Relaxed surfaces of BaNiO3 (P63/mmc)

Miller indices refer to the conventional cell with roughly a = 5.6 Å, c = 4.8 Å. A slab's termination, or an adsorbate's site, needn't be the most stable one. Unless it was free, the lattice is the bulk crystal's, which may come from another functional.

A (10-10) slab with H added as an adsorbate (8 Ba, 1 H, 8 Ni and 24 O atoms, net moment 1 μB), relaxed in r2SCAN with the first 20 atoms held:
41
Lattice="4.7792 5.6497 0 -4.7792 5.6497 0 0 0 23.9547" pbc="T T F"
O 1.195 2.825 6.84
O 1.195 8.475 6.84
Ba -3.584 5.65 6.857
Ba 1.195 5.65 6.857
O -1.195 1.557 7.56
O -1.195 4.093 7.56
O -1.195 7.206 7.56
O -1.195 9.743 7.56
Ni -2.383 2.825 8.243
Ni -0.007 2.825 8.243
Ni -2.383 8.475 8.243
Ni -0.007 8.475 8.243
O 1.195 1.572 8.97
O 1.195 4.078 8.97
O 1.195 7.221 8.97
O 1.195 9.728 8.97
O -1.195 2.825 9.709
O -1.195 8.475 9.709
Ba -1.195 5.65 9.972
Ba 3.584 5.65 9.972
Ba 1.163 2.844 11.479
Ba 1.163 8.459 11.478
O 1.129 5.652 11.616
O -3.615 5.652 11.803
O -1.185 4.396 12.455
O -1.186 6.908 12.454
O 3.663 4.402 12.587
O 3.663 6.902 12.588
Ni -2.348 5.653 13.211
Ni 0.041 5.652 13.152
Ni 2.402 5.652 13.163
Ni -4.701 5.652 13.296
O 1.215 4.375 13.843
O 1.215 6.93 13.843
O -3.495 4.38 13.945
O -3.495 6.925 13.943
Ba -1.21 2.907 14.593
O -1.135 5.654 14.595
Ba -1.207 8.399 14.593
O 3.958 5.652 15.015
H -4.757 5.652 15.487

A (10-10) slab with H added as an adsorbate (8 Ba, 1 H, 8 Ni and 24 O atoms, net moment 1 μB), relaxed in r2SCAN with the first 20 atoms held:
41
Lattice="4.7792 5.6497 0 -4.7792 5.6497 0 0 0 23.9547" pbc="T T F"
O 1.195 2.825 6.84
O 1.195 8.475 6.84
Ba -3.584 5.65 6.857
Ba 1.195 5.65 6.857
O -1.195 1.557 7.56
O -1.195 4.093 7.56
O -1.195 7.206 7.56
O -1.195 9.743 7.56
Ni -2.383 2.825 8.243
Ni -0.007 2.825 8.243
Ni -2.383 8.475 8.243
Ni -0.007 8.475 8.243
O 1.195 1.572 8.97
O 1.195 4.078 8.97
O 1.195 7.221 8.97
O 1.195 9.728 8.97
O -1.195 2.825 9.709
O -1.195 8.475 9.709
Ba -1.195 5.65 9.972
Ba 3.584 5.65 9.972
Ba 1.175 2.832 11.467
Ba 1.24 8.46 11.48
O 1.132 5.642 11.735
O -3.571 5.605 11.8
O 3.425 7.019 12.395
O -1.226 4.396 12.523
O 3.553 4.42 12.464
O -1.259 6.881 12.488
Ni -0.028 0.06 13.185
Ni -0.013 5.659 13.222
Ni 2.351 5.696 13.179
Ni -2.393 5.664 13.257
O 1.178 4.4 13.899
O -3.567 6.943 13.946
O 1.147 6.943 13.866
O -3.451 4.317 14.215
Ba -1.071 2.778 14.591
O 3.554 5.714 14.59
Ba -1.327 8.511 14.566
O -1.185 5.702 14.655
H -3.534 4.839 15.026

A (10-10) slab (8 Ba, 8 Ni and 24 O atoms), relaxed in r2SCAN with the first 20 atoms held:
40
Lattice="4.7792 5.6497 0 -4.7792 5.6497 0 0 0 23.9547" pbc="T T F"
O 1.195 2.825 6.84
O 1.195 8.475 6.84
Ba -3.584 5.65 6.857
Ba 1.195 5.65 6.857
O -1.195 1.557 7.56
O -1.195 4.093 7.56
O -1.195 7.206 7.56
O -1.195 9.743 7.56
Ni -2.383 2.825 8.243
Ni -0.007 2.825 8.243
Ni -2.383 8.475 8.243
Ni -0.007 8.475 8.243
O 1.195 1.572 8.97
O 1.195 4.078 8.97
O 1.195 7.221 8.97
O 1.195 9.728 8.97
O -1.195 2.825 9.709
O -1.195 8.475 9.709
Ba -1.195 5.65 9.972
Ba 3.584 5.65 9.972
Ba 1.196 2.825 11.49
Ba 1.197 8.475 11.49
O -3.577 5.648 11.753
O 1.202 5.648 11.75
O -1.187 4.393 12.49
O 3.592 4.393 12.489
O -1.189 6.9 12.491
O 3.593 6.9 12.491
Ni -4.765 5.647 13.217
Ni -2.389 5.646 13.217
Ni 0.014 5.647 13.216
Ni 2.39 5.647 13.216
O -3.578 4.376 13.898
O 1.202 4.377 13.898
O -3.577 6.916 13.899
O 1.203 6.915 13.899
Ba -1.196 2.824 14.604
O -1.186 5.646 14.621
O 3.59 5.647 14.622
Ba -1.195 8.474 14.603
